Relaxed structures from a DFT study of W at the (11-23)[1-100] symmetric tilt grain boundary in hcp Ru

They can include metastable forms and reference structures, such as a clean host or a free molecule. Learned potentials proposed many of the starting structures, and made any amorphous part.

A bicrystal and its third vector (Ru155W), relaxed in r2SCAN:
156
Lattice="7.0255 -5.8839 0.0045 7.0255 5.8839 0.0046 0.0168 0.0002 26.0532" pbc="T T T"
Ru 9.366 -3.166 0.005
Ru 1.206 0.242 0.576
Ru 5.89 0.243 0.579
Ru 10.573 0.243 0.578
Ru 6.914 -2.149 1.214
Ru 4.57 3.735 1.21
Ru 9.255 3.734 1.21
Ru 6.073 -4.637 1.685
Ru 3.733 1.249 1.688
Ru 8.414 1.247 1.689
Ru 4.516 -1.295 2.027
Ru 9.201 -1.297 2.036
Ru 6.859 4.589 2.03
Ru 8.396 -3.761 2.566
Ru 6.054 2.125 2.559
Ru 10.738 2.123 2.56
Ru 2.163 -0.334 3.076
Ru 6.847 -0.335 3.088
Ru 11.531 -0.335 3.087
Ru 6.06 -2.788 3.601
Ru 3.719 3.096 3.599
Ru 8.402 3.096 3.598
Ru 6.857 -5.279 4.085
Ru 4.516 0.605 4.08
Ru 9.198 0.605 4.08
Ru 3.721 -1.876 4.539
Ru 8.405 -1.878 4.548
Ru 6.064 4.006 4.544
Ru 2.162 1.54 5.034
Ru 6.846 1.538 5.033
Ru 11.528 1.54 5.034
Ru 1.384 -0.929 5.527
Ru 6.069 -0.928 5.535
Ru 10.752 -0.929 5.536
Ru 6.853 -3.406 6.022
Ru 4.509 2.481 6.021
Ru 9.194 2.478 6.02
Ru 3.721 0 6.509
Ru 8.403 -0.001 6.511
Ru 13.087 -0.001 6.508
Ru 4.511 -2.481 6.995
Ru 9.194 -2.482 7.009
Ru 6.852 3.402 7.005
Ru 1.385 0.925 7.49
Ru 6.07 0.926 7.49
Ru 10.751 0.925 7.491
Ru 2.162 -1.543 7.979
Ru 6.848 -1.542 7.993
Ru 11.527 -1.547 7.989
Ru 6.062 -4.007 8.464
Ru 3.723 1.87 8.482
Ru 8.406 1.871 8.48
Ru 4.513 -0.604 8.937
Ru 9.194 -0.611 8.942
Ru 6.858 5.273 8.939
Ru 3.72 -3.093 9.412
Ru 8.4 -3.1 9.432
Ru 6.063 2.787 9.421
Ru 2.163 0.33 9.941
Ru 6.842 0.328 9.943
Ru 11.535 0.332 9.941
Ru 6.051 -2.135 10.481
Ru 10.738 -2.126 10.47
Ru 8.4 3.756 10.461
Ru 6.855 -4.609 10.973
Ru 4.518 1.292 10.97
Ru 9.202 1.293 10.99
Ru 3.729 -1.249 11.333
Ru 6.073 4.632 11.334
Ru 8.404 -1.25 11.35
Ru 4.553 -3.742 11.804
Ru 9.251 -3.732 11.825
Ru 6.922 2.156 11.813
Ru 1.219 -0.25 12.443
Ru 5.911 -0.231 12.438
Ru 10.583 -0.249 12.446
W 7.041 -2.778 13.031
Ru 4.707 3.157 13.031
Ru 9.375 3.157 13.023
Ru 3.499 -0.249 13.607
Ru 8.172 -0.232 13.625
Ru 12.864 -0.249 13.61
Ru 4.83 -3.731 14.229
Ru 9.529 -3.742 14.249
Ru 7.16 2.156 14.24
Ru 5.677 -1.251 14.712
Ru 10.352 -1.249 14.721
Ru 8.008 4.633 14.719
Ru 7.227 -4.608 15.09
Ru 4.879 1.294 15.065
Ru 9.563 1.293 15.084
Ru 3.343 -2.126 15.584
Ru 8.031 -2.135 15.582
Ru 5.682 3.756 15.593
Ru 2.546 0.333 16.113
Ru 7.24 0.329 16.11
Ru 11.919 0.33 16.113
Ru 5.681 -3.1 16.622
Ru 10.361 -3.092 16.642
Ru 8.019 2.787 16.633
Ru 4.887 -0.611 17.111
Ru 9.569 -0.604 17.116
Ru 7.224 5.273 17.115
Ru 8.02 -4.006 17.59
Ru 5.676 1.871 17.574
Ru 10.358 1.87 17.572
Ru 2.554 -1.547 18.065
Ru 7.234 -1.541 18.07
Ru 11.919 -1.543 18.074
Ru 3.33 0.926 18.562
Ru 8.012 0.926 18.564
Ru 12.697 0.926 18.564
Ru 4.888 -2.481 19.045
Ru 7.229 3.403 19.049
Ru 9.571 -2.481 19.059
Ru 0.994 -0.001 19.546
Ru 5.679 -0.001 19.543
Ru 10.36 0 19.544
Ru 7.228 -3.406 20.041
Ru 4.887 2.478 20.034
Ru 9.572 2.481 20.033
Ru 3.33 -0.929 20.518
Ru 8.013 -0.928 20.528
Ru 12.697 -0.929 20.527
Ru 2.554 1.541 21.02
Ru 7.236 1.538 21.021
Ru 11.92 1.54 21.019
Ru 5.676 -1.878 21.515
Ru 10.36 -1.876 21.515
Ru 8.017 4.006 21.51
Ru 7.225 -5.279 21.977
Ru 4.883 0.606 21.974
Ru 9.566 0.605 21.974
Ru 8.021 -2.787 22.462
Ru 5.679 3.097 22.456
Ru 10.363 3.096 22.455
Ru 2.55 -0.334 22.967
Ru 7.235 -0.335 22.974
Ru 11.918 -0.334 22.978
Ru 5.685 -3.76 23.488
Ru 3.344 2.123 23.494
Ru 8.028 2.125 23.495
Ru 4.881 -1.296 24.018
Ru 9.566 -1.295 24.027
Ru 7.223 4.589 24.024
Ru 8.008 -4.637 24.368
Ru 5.668 1.247 24.365
Ru 10.348 1.249 24.366
Ru 7.168 -2.149 24.849
Ru 4.827 3.735 24.844
Ru 9.511 3.735 24.844
Ru 3.508 0.243 25.476
Ru 8.191 0.243 25.475
Ru 12.876 0.242 25.478
Ru 4.699 -3.166 26.049
Ru 7.041 2.719 26.054
